Relaxed point defects in Ti2SiC (P63/mmc)

Each is one defect in a periodic cell, named by the atoms that it adds and removes. Nearby atoms may have rearranged, and its site needn't be the most stable one. Unless it was free, the lattice is the bulk crystal's, which may come from another functional.

One interstitial N atom (C18NSi18Ti36), relaxed in PBEsol with the lattice free:
73
Lattice="4.536 7.8566 0 4.536 -7.8566 0 0 0 -12.7889" pbc="T T T"
C 4.534 -2.616 -12.784
C 3.023 0 -12.784
C 6.044 0 -12.784
C 1.513 2.622 -12.782
C 7.555 2.622 -12.782
C 4.534 7.854 -12.782
Ti 4.534 -4.361 -11.622
Ti 3.021 -1.745 -11.625
Ti 6.047 -1.745 -11.625
Ti 1.512 0.873 -11.622
Ti 4.534 0.875 -11.625
Ti 7.555 0.873 -11.622
Ti 3.026 3.495 -11.629
Ti 6.042 3.495 -11.629
Ti 4.534 6.107 -11.629
Si 4.534 -6.11 -9.596
Si 3.007 -3.493 -9.596
Si 6.061 -3.493 -9.596
Si 1.5 -0.884 -9.596
Si 4.534 -0.872 -9.596
Si 7.567 -0.884 -9.596
Si 3.027 1.761 -9.596
Si 6.04 1.761 -9.596
Si 4.534 4.366 -9.596
Ti 4.534 -4.361 -7.57
Ti 3.021 -1.745 -7.567
Ti 6.047 -1.745 -7.567
Ti 1.512 0.873 -7.57
Ti 4.534 0.875 -7.567
Ti 7.555 0.873 -7.57
Ti 3.026 3.495 -7.563
Ti 6.042 3.495 -7.563
Ti 4.534 6.107 -7.563
C 4.534 -2.616 -6.408
C 3.023 0 -6.408
C 6.044 0 -6.408
C 1.513 2.622 -6.41
C 4.534 2.625 -6.392
C 7.555 2.622 -6.41
C 3.026 5.236 -6.392
C 6.042 5.236 -6.392
C 4.534 7.854 -6.41
Ti 4.534 -6.11 -5.236
Ti 3.025 -3.487 -5.24
Ti 6.042 -3.487 -5.24
Ti 1.515 -0.871 -5.24
Ti 4.534 -0.872 -5.224
Ti 7.553 -0.871 -5.24
Ti 3.023 1.742 -5.24
Ti 6.044 1.742 -5.24
Ti 4.534 4.366 -5.202
N 4.534 -6.11 -3.202
Si 4.534 -4.265 -3.202
Si 3.015 -1.749 -3.202
Si 6.052 -1.749 -3.202
Si 1.596 0.824 -3.202
Si 7.472 0.824 -3.202
Si 4.534 0.882 -3.202
Si 2.948 3.45 -3.202
Si 6.119 3.45 -3.202
Si 4.534 6.196 -3.202
Ti 4.534 -6.11 -1.167
Ti 3.025 -3.487 -1.163
Ti 6.042 -3.487 -1.163
Ti 1.515 -0.871 -1.163
Ti 4.534 -0.872 -1.179
Ti 7.553 -0.871 -1.163
Ti 3.023 1.742 -1.163
Ti 6.044 1.742 -1.163
Ti 4.534 4.366 -1.201
C 4.534 2.625 -0.011
C 3.026 5.236 -0.011
C 6.042 5.236 -0.011
